Relaxed surfaces of ZrAs2Mn (P-3m1)

Miller indices refer to the conventional cell with roughly a = 3.9 Å, c = 13.0 Å. A slab's termination, or an adsorbate's site, needn't be the most stable one. Unless it was free, the lattice is the bulk crystal's, which may come from another functional.

A (01-12) slab (32 As, 16 Mn and 16 Zr atoms), relaxed in r2SCAN with the first 32 atoms held:
64
Lattice="7.7748 0 0 0.121 15.1086 0 0 0 25.5201" pbc="T T F"
Mn 2.086 13.157 10.506
Mn 5.973 13.157 10.506
As 2 7.174 10.955
As 5.888 7.174 10.955
As 0.123 14.68 10.984
As 4.011 14.68 10.984
Zr 1.942 1.517 11.257
Zr 5.83 1.517 11.257
Zr 3.946 9.071 11.257
Zr 7.834 9.071 11.257
As 3.882 3.463 11.53
As 7.769 3.463 11.53
As 2.005 10.969 11.558
As 5.892 10.969 11.558
Mn 1.92 4.986 12.007
Mn 5.807 4.986 12.007
Mn 0.14 14.674 13.513
Mn 4.028 14.674 13.513
As 1.944 1.088 13.99
As 5.832 1.088 13.99
As 3.943 8.691 13.962
As 7.83 8.691 13.962
Zr 3.884 3.034 14.263
Zr 7.772 3.034 14.263
Zr 2.001 10.589 14.263
Zr 5.889 10.589 14.263
As 1.937 4.98 14.536
As 5.824 4.98 14.536
As 3.947 12.486 14.565
As 7.834 12.486 14.565
Mn 3.862 6.503 15.014
Mn 7.749 6.503 15.014
As 3.931 5.513 7.847
As 7.818 5.513 7.847
As 2.139 13.037 7.964
As 6.027 13.037 7.964
As 1.968 1.765 8.422
As 5.855 1.765 8.422
Zr 1.992 7.28 8.388
Zr 5.879 7.28 8.388
As 3.933 9.208 8.444
As 7.82 9.208 8.444
Zr 0.156 14.953 8.438
Zr 4.044 14.953 8.438
Mn 3.913 3.321 8.924
Mn 7.8 3.321 8.924
Mn 0.276 11.588 8.966
Mn 4.164 11.588 8.966
Mn 1.913 1.23 16.597
Mn 5.801 1.23 16.597
Mn 1.784 8.072 16.554
Mn 5.671 8.072 16.554
As 3.858 2.786 17.098
As 7.746 2.786 17.098
Zr 1.904 4.707 17.082
Zr 5.791 4.707 17.082
As 2.015 10.452 17.076
As 5.902 10.452 17.076
Zr 3.956 12.379 17.132
Zr 7.843 12.379 17.132
As 3.808 6.623 17.556
As 7.696 6.623 17.556
As 2.017 14.147 17.673
As 5.904 14.147 17.673

A (01-13) slab (32 As, 16 Mn and 16 Zr atoms, net moment 2.5 μB), relaxed in r2SCAN with the first 26 atoms held:
64
Lattice="7.7779 0 0 -1.9445 16.7643 0 0 0 25.8335" pbc="T T F"
Mn 0 4.429 11.4
Mn 3.889 4.429 11.4
As 1.944 9.963 11.535
As 5.833 9.963 11.535
As 1.944 6.028 11.64
As 5.833 6.028 11.64
Zr 0 7.996 11.588
Zr 3.889 7.996 11.588
Mn 0 11.562 11.775
Mn 3.889 11.562 11.775
Zr 1.944 0.613 12.942
Zr 5.833 0.613 12.942
As 0 2.531 12.917
As 3.889 2.531 12.917
As 1.944 15.459 12.967
As 5.833 15.459 12.967
Mn 1.944 6.428 14.109
Mn 5.833 6.428 14.109
As 0 11.962 14.243
As 3.889 11.962 14.243
As 0 8.027 14.349
As 3.889 8.027 14.349
Zr 1.944 9.994 14.296
Zr 5.833 9.994 14.296
Mn 1.944 13.561 14.483
Mn 5.833 13.561 14.483
As 1.943 9.944 7.264
As 5.832 10.656 7.572
As 1.947 13.29 8.567
As 3.906 7.447 8.71
As -0.018 7.45 8.714
As -0.001 3.675 9.01
As 3.889 3.664 9.031
Zr 0.189 10.85 9.019
Zr 3.698 10.849 9.02
Zr 1.945 5.599 9.092
Zr 5.834 5.64 9.094
Mn 5.832 8.818 9.201
Mn 1.944 8.644 9.26
As -0.095 13.345 10.012
As 3.992 13.343 10.011
As 1.941 0.337 10.129
As 5.836 0.341 10.135
Zr 1.946 15.36 10.427
Zr 5.832 15.359 10.427
Mn 1.926 2.751 10.469
Mn 5.85 2.76 10.457
Zr 3.89 2.794 15.472
Zr -0.001 2.631 15.55
Mn 3.884 15.212 15.646
As 2.019 0.886 15.724
As 5.76 0.885 15.726
Mn 0.006 15.213 15.654
As 1.929 4.676 15.848
As 5.849 4.675 15.85
Mn -0.012 8.88 16.634
Mn 3.901 8.945 16.596
Zr 0.006 12.151 16.794
Zr 3.884 12.153 16.795
As 1.946 14.103 16.96
As 5.833 14.108 16.951
As 1.937 10.254 17.249
As 5.841 10.282 17.235
As 0.001 4.681 17.352

A (10-12) slab (32 As, 16 Mn and 16 Zr atoms, net moment 1 μB), relaxed in r2SCAN:
64
Lattice="7.7748 0 0 0.1273 15.0445 0 0 0 27.0767" pbc="T T F"
Zr 7.754 0.149 7.986
As 5.902 5.318 8.726
As 7.868 12.816 8.681
As 4.011 12.866 8.777
As 1.99 5.942 8.858
As 1.983 1.195 9.118
As 5.78 1.151 9.205
As 4.639 8.613 9.284
As 7.134 8.677 9.455
Mn 2.02 3.699 10.046
Zr 2.015 8.463 9.968
Mn 4.15 10.878 10.195
Mn 7.769 10.916 10.193
Mn 5.919 3.462 10.274
Zr 4.147 6.109 10.507
Zr 7.649 6.104 10.53
Zr 2.119 13.569 10.453
Zr 5.874 13.616 10.478
Mn 0.025 1.372 10.746
Mn 3.811 1.371 10.731
As 2.041 11.018 11.629
As 0.114 3.631 11.817
As 3.888 3.643 11.801
As 5.961 11.247 11.837
As 2.01 7.069 12.193
As 0.134 14.5 12.303
As 3.969 14.512 12.286
As 5.887 6.869 12.46
Mn 5.944 9.183 13.252
Mn 2.114 9.203 13.367
Zr 5.889 4.46 13.53
Zr 0.128 12.091 13.523
Zr 4.013 12.056 13.547
Zr 2 4.67 13.551
Mn 5.912 14.938 13.733
Mn 2.036 14.997 13.83
As 1.972 2.26 14.621
As 0.092 9.608 14.79
As 4.046 9.672 14.814
As 5.898 2.045 14.881
As 2.073 12.903 15.232
As 4.002 5.485 15.268
As 7.767 5.49 15.283
As 5.972 13.121 15.457
Mn 4.082 7.744 16.345
Mn 0.088 7.733 16.398
Zr 3.741 3.011 16.545
Zr 0.244 3.024 16.572
Zr 1.999 10.523 16.594
Zr 6.051 10.595 16.631
Mn 1.99 5.66 16.794
Mn 0.267 13.256 16.911
Mn 3.869 13.261 16.854
Mn 5.844 5.421 17.048
Zr 5.87 0.664 17.119
As 0.728 0.461 17.725
As 3.229 0.481 17.684
As 2.032 7.953 17.897
As 5.987 7.923 17.985
As 5.877 3.173 18.222
As 2.011 3.805 18.349
As 0.151 11.266 18.323
As 3.999 11.356 18.385
Zr 3.987 8.989 19.112

A (0001) slab (8 As, 4 Mn and 4 Zr atoms, net moment 0.1 μB), relaxed in r2SCAN with the first 8 atoms held:
16
Lattice="3.8889 0 0 0 6.7323 0 0 0 28.4885" pbc="T T F"
As 0 2.384 11.873
As 1.944 5.75 11.873
Mn 1.944 1.241 13.017
Mn 0 4.607 13.017
As 1.944 1.334 15.445
As 0 4.7 15.445
Zr 0 0.215 17.003
Zr 1.944 3.581 17.003
Mn 0 2.457 7.928
As 1.944 1.177 8.625
As 0 4.713 8.665
Zr 0 0.126 10.21
Zr 1.944 3.532 10.222
As 0 2.392 18.608
As 1.944 5.906 18.701
Mn 0 4.616 19.432

A (01-11) slab (16 As, 8 Mn and 8 Zr atoms, net moment 1.2 μB), relaxed in r2SCAN with the first 11 atoms held:
32
Lattice="3.8889 0 0 -1.9445 13.8682 0 0 0 27.905" pbc="T T F"
Mn 0 13.005 11.572
As 0 10.665 12.226
As 0 0.515 12.417
Zr 1.944 2.347 13.137
As 0 4.179 13.857
As 1.944 7.896 14.048
Mn 1.944 5.557 14.703
Zr 0 9.672 14.774
Mn 1.944 13.787 14.846
As 1.944 11.447 15.5
As 1.944 1.297 15.691
As 1.944 6.312 7.349
Zr 0 7.83 8.363
As 1.944 9.665 8.888
As 0 13.455 9.085
Mn 1.944 5.696 9.703
Mn 1.944 11.895 9.892
Zr 0 1.322 9.985
As 1.944 3.234 10.344
As 0 6.88 10.902
Mn 0 4.424 11.41
Zr 1.944 8.87 11.534
Zr 0 3.097 16.388
As 1.944 5.044 17.104
As 0 8.786 17.437
Zr 1.944 10.652 17.962
Mn 1.944 0.68 18.173
Mn 0 6.42 18.213
As 0 12.241 18.925
As 0 2.083 18.973
Zr 1.944 3.996 19.508
As 0 5.475 20.509
